Relaxed surfaces of RbGaSe2 (C2/c)

Miller indices refer to the conventional cell with roughly a = 10.9 Å, b = 10.9 Å, c = 15.9 Å, beta = 99.8°. A slab's termination, or an adsorbate's site, needn't be the most stable one. Unless it was free, the lattice is the bulk crystal's, which may come from another functional.

A (001) slab (8 Ga, 8 Rb and 16 Se atoms), relaxed in r2SCAN+rVV10:
32
Lattice="7.7291 0 0 0.0002 7.7291 0 0 0 29.406" pbc="T T F"
Se 2.902 0.005 7.895
Se 6.766 0.004 7.946
Rb 2.902 3.866 8.648
Rb 6.767 3.867 8.569
Ga 0.996 0.004 9.373
Ga 4.808 0.004 9.373
Se 0.902 5.748 10.748
Se 4.902 5.749 10.749
Se 0.9 1.987 10.75
Se 4.903 1.987 10.75
Ga 2.902 1.912 12.062
Ga 2.902 5.824 12.064
Rb 6.767 -0.001 12.981
Rb 6.766 3.873 13.054
Se 2.902 3.866 13.51
Se 2.901 0.005 13.552
Se 6.765 1.932 15.854
Se 6.764 5.8 15.896
Rb 2.899 1.938 16.425
Rb 2.9 5.793 16.352
Ga 6.764 0.025 17.344
Ga 6.765 3.842 17.342
Se 1.035 3.918 18.658
Se 4.765 3.918 18.657
Se 1.037 7.679 18.656
Se 4.763 7.679 18.656
Ga 0.941 1.933 20.033
Ga 4.859 1.933 20.033
Rb 2.9 5.799 20.836
Rb 6.764 5.801 20.758
Se 2.9 1.933 21.46
Se 6.764 1.932 21.511

A (110) slab (16 Ga, 16 Rb and 32 Se atoms), relaxed in r2SCAN+rVV10:
64
Lattice="7.7291 0 0 -1.9372 15.9309 0 0 0 32.4781" pbc="T T F"
Se 0.092 5.088 8.009
Se 3.772 5.099 8.008
Ga 5.794 4.076 8.471
Rb 1.935 2.464 9.548
Se 5.789 2.031 9.633
Ga -0.001 6.073 10.204
Ga 3.867 6.088 10.202
Se 1.925 7.502 10.523
Se 5.806 7.517 10.543
Rb -0.002 10.244 11.096
Rb 3.857 14.96 11.139
Rb 3.863 10.085 11.225
Se 0 15.279 11.151
Ga 5.793 3.209 11.787
Se 0.087 4.468 11.986
Se 3.776 4.479 11.984
Se 1.985 12.407 12.79
Se 5.739 12.408 12.788
Ga -0.002 13.828 12.958
Se 5.792 1.517 13.505
Rb 1.935 1.897 13.456
Rb 5.796 6.457 14.141
Rb 1.931 6.519 14.157
Se -0.005 9.373 14.491
Se 3.863 9.393 14.568
Ga 1.91 10.872 14.645
Ga 5.813 10.875 14.644
Rb 3.862 14.372 15.066
Se -0.003 14.92 15.14
Ga 5.794 2.696 15.637
Se 0.07 4.008 15.694
Se 3.791 4.009 15.694
Se 2.001 11.922 16.784
Se 5.722 11.923 16.784
Ga -0.002 13.235 16.842
Se 5.795 1.011 17.338
Rb 1.93 1.559 17.412
Ga -0.021 5.056 17.834
Ga 3.882 5.059 17.833
Se 1.928 6.538 17.91
Se 5.797 6.558 17.987
Rb 3.861 9.412 18.321
Rb -0.005 9.474 18.337
Rb 3.857 14.034 19.022
Se 0 14.414 18.973
Ga 5.794 2.102 19.52
Se 0.053 3.523 19.69
Se 3.807 3.524 19.688
Se 2.016 11.451 20.494
Se 5.705 11.463 20.492
Ga -0.001 12.722 20.691
Se 5.792 0.652 21.327
Rb 1.935 0.971 21.339
Rb 1.929 5.846 21.253
Rb 5.794 5.687 21.383
Se -0.014 8.414 21.935
Se 3.867 8.429 21.955
Ga 1.925 9.843 22.276
Ga 5.793 9.858 22.274
Se 0.003 13.9 22.845
Rb 3.857 13.467 22.93
Ga -0.002 11.855 24.007
Se 2.02 10.832 24.47
Se 5.7 10.843 24.469

A (10-1) slab (24 Ga, 24 Rb and 48 Se atoms), relaxed in r2SCAN+rVV10:
96
Lattice="10.9304 0 0 0 17.8084 0 0 0 30.6281" pbc="T T F"
Se 9.097 6.857 7.871
Se 7.298 15.761 7.871
Ga 8.04 8.551 9.004
Ga 8.355 17.455 9.004
Se 7.518 1.8 9.223
Rb 6.682 4.944 9.238
Se 8.877 10.704 9.223
Rb 9.713 13.848 9.238
Rb 2.466 1.664 9.39
Rb 2.999 10.569 9.39
Se 1.001 4.583 9.528
Se 4.464 13.487 9.528
Ga 10.446 6.311 9.874
Ga 5.95 15.215 9.874
Se 6.071 8.21 10.267
Se 10.325 17.114 10.267
Se 0.805 8.251 10.501
Se 4.66 17.156 10.501
Ga 6.137 1.102 11.115
Ga 10.258 10.006 11.115
Rb 3.374 6.186 11.504
Rb 2.091 15.09 11.504
Se 4.887 3.102 11.68
Se 0.578 12.007 11.68
Rb 10.304 2.624 11.785
Se 8.901 5.79 11.763
Rb 6.092 11.528 11.785
Se 7.495 14.694 11.763
Ga 7.485 7.668 12.244
Ga 8.911 16.572 12.244
Se 2.081 0.606 12.742
Se 3.384 9.511 12.742
Se 7.6 0.632 12.961
Se 8.795 9.536 12.961
Ga 3.432 2.425 13.527
Ga 2.033 11.329 13.527
Rb 0.659 7.495 13.907
Rb 4.806 16.399 13.907
Se 2.128 4.363 14.13
Se 6.029 7.027 14.055
Se 3.337 13.267 14.13
Se 10.367 15.931 14.055
Rb 7.569 3.899 14.278
Rb 8.826 12.803 14.278
Ga 0.758 0.078 14.666
Ga 4.707 8.982 14.666
Se 4.918 1.833 15.314
Se 10.198 1.833 15.314
Se 0.547 10.737 15.314
Se 6.197 10.737 15.314
Ga 0.758 3.587 15.962
Ga 4.707 12.491 15.962
Rb 8.826 8.67 16.351
Rb 7.569 17.575 16.351
Se 3.337 8.206 16.498
Se 2.128 17.11 16.498
Se 10.367 5.543 16.573
Se 6.029 14.447 16.573
Rb 4.806 5.074 16.721
Rb 0.659 13.979 16.721
Ga 3.432 1.24 17.101
Ga 2.033 10.144 17.101
Se 7.6 3.033 17.667
Se 8.795 11.937 17.667
Se 2.081 3.059 17.886
Se 3.384 11.963 17.886
Ga 8.911 4.902 18.384
Ga 7.485 13.806 18.384
Rb 10.304 1.041 18.843
Rb 6.092 9.946 18.843
Se 4.887 0.563 18.948
Se 7.495 6.779 18.865
Se 0.578 9.467 18.948
Se 8.901 15.683 18.865
Rb 2.091 6.383 19.124
Rb 3.374 15.287 19.124
Ga 6.137 2.563 19.513
Ga 10.258 11.467 19.513
Se 4.66 4.318 20.127
Se 0.805 13.222 20.127
Se 10.325 4.36 20.361
Se 6.071 13.264 20.361
Ga 5.95 6.259 20.754
Ga 10.446 15.163 20.754
Se 4.464 7.987 21.1
Se 1.001 16.891 21.1
Rb 2.466 2.001 21.239
Rb 2.999 10.905 21.239
Se 7.518 1.865 21.405
Rb 9.713 7.626 21.39
Se 8.877 10.77 21.405
Rb 6.682 16.53 21.39
Ga 8.355 4.018 21.624
Ga 8.04 12.923 21.624
Se 7.298 5.713 22.758
Se 9.097 14.617 22.758

A (111) slab (16 Ga, 16 Rb and 32 Se atoms), relaxed in r2SCAN+rVV10:
64
Lattice="7.7291 0 0 -1.9374 18.5332 0 0 0 27.9478" pbc="T T F"
Ga 5.795 10.832 8.488
Se 0.073 12.017 8.485
Se 3.784 12.011 8.484
Rb 1.938 14.968 8.608
Se 5.797 8.545 8.725
Rb 5.786 14.895 8.684
Rb 5.797 4.995 8.78
Rb 1.93 8.818 8.88
Se 1.93 5.507 9.165
Se -0.044 2.181 9.364
Se 3.91 2.18 9.364
Se -0.004 17.233 9.884
Se 3.861 17.271 9.897
Ga 1.933 3.352 10.1
Ga 0.023 0.112 10.468
Ga 3.844 0.112 10.47
Ga -0.007 12.053 10.967
Ga 3.865 12.051 10.967
Ga 5.796 8.749 11.203
Se 1.93 13.314 11.693
Se 5.794 13.306 11.749
Se 0.089 9.872 11.868
Se 3.771 9.87 11.868
Se 5.797 6.54 12.028
Rb 5.797 3.086 12.211
Rb 1.93 6.813 12.27
Se 1.934 3.549 12.591
Se 3.936 0.162 12.888
Se 7.66 0.162 12.886
Rb -0.004 15.913 13.235
Rb 3.86 15.861 13.204
Ga 1.933 1.345 13.451
Ga 5.795 6.717 14.497
Rb 1.931 10.735 14.743
Rb 5.795 10.683 14.712
Se 0.068 7.9 15.062
Se 3.793 7.9 15.06
Se 5.795 4.514 15.357
Rb 5.799 1.249 15.678
Rb 1.932 4.976 15.737
Se 1.932 1.522 15.92
Se 2.02 16.726 16.08
Se 5.702 16.723 16.079
Se -0.002 13.29 16.199
Se 3.862 13.281 16.255
Ga -0.004 17.846 16.745
Ga 1.926 14.544 16.981
Ga 5.798 14.542 16.981
Ga -0.024 7.95 17.48
Ga 3.884 7.95 17.478
Ga 5.796 4.71 17.848
Se 1.93 9.325 18.051
Se 5.795 9.362 18.064
Se 0.043 5.882 18.584
Se 3.819 5.882 18.584
Se 5.798 2.555 18.782
Rb 3.861 17.778 19.068
Rb 1.931 3.067 19.168
Se -0.006 18.051 19.223
Rb 3.853 11.627 19.34
Rb 0.005 11.701 19.264
Se 2.007 14.585 19.464
Se 5.719 14.578 19.463
Ga -0.004 15.763 19.459
